Relaxed point defects in Ti8GaC4 (I4/m)

Each is one defect in a periodic cell, named by the atoms that it adds and removes. Nearby atoms may have rearranged, and its site needn't be the most stable one. Unless it was free, the lattice is the bulk crystal's, which may come from another functional.

One interstitial Se atom (C20Ga5SeTi40), relaxed in r2SCAN with the lattice free:
66
Lattice="-10.7557 0.0181 0.0005 5.3859 -5.3062 7.7987 -5.3858 5.3066 7.799" pbc="T T T"
C -3.534 -1.642 3.105
Ti -7.064 -0.417 3.091
Ti -3.788 0.451 3.102
C -7.259 1.685 3.125
Ga -10.67 0.004 3.162
C -7.052 -1.851 4.637
Ti -2.054 -1.512 4.622
Ti -8.734 1.562 4.648
C -3.741 1.869 4.631
Ti -12.383 1.992 4.638
Ti 1.6 -1.985 4.652
Ti -4.95 -1.699 4.663
Ti -5.853 1.736 4.682
Ti -3.267 -3.641 6.162
Ti -0.465 -3.559 6.198
C 1.621 -3.405 6.22
Ti -7.04 -3.266 6.194
C -3.48 -1.596 6.21
Ti -7.059 -0.44 6.213
Ga -0.009 -0.009 6.175
Ti -3.751 0.455 6.2
C -7.319 1.618 6.223
Ti -3.751 3.264 6.182
C -12.436 3.421 6.216
Ti -10.366 3.608 6.179
Ti -7.524 3.676 6.189
Se 3.979 -5.185 7.773
Ti 1.526 -4.857 7.773
C -1.86 -3.599 7.773
Ti 1.588 -1.959 7.773
C -7.047 -1.871 7.773
Ti -4.918 -1.677 7.773
Ti -2.031 -1.514 7.773
Ti -8.762 1.51 7.773
Ti -5.852 1.672 7.773
C -3.736 1.86 7.773
Ti -12.399 1.986 7.773
C -9.035 3.564 7.773
Ti -12.462 4.889 7.773
Ga -15.166 5.299 7.772
Ti -0.465 -3.559 9.348
C 1.621 -3.405 9.326
C -3.48 -1.597 9.336
Ti -7.059 -0.44 9.333
Ti -3.751 0.455 9.346
C -7.319 1.618 9.323
C -12.436 3.421 9.331
Ti -3.267 -3.642 9.384
Ti -7.04 -3.266 9.353
Ga -0.009 -0.009 9.37
Ti -3.75 3.264 9.364
Ti -10.366 3.608 9.368
Ti -7.524 3.676 9.358
Ti 1.6 -1.985 10.893
C -7.051 -1.851 10.91
Ti -4.95 -1.699 10.883
Ti -2.053 -1.512 10.924
Ti -8.734 1.562 10.899
Ti -5.853 1.736 10.864
C -3.74 1.869 10.915
Ti -12.383 1.993 10.909
C -3.534 -1.642 12.441
Ga -10.67 0.004 12.386
Ti -3.788 0.451 12.444
C -7.259 1.686 12.421
Ti -7.064 -0.417 12.456
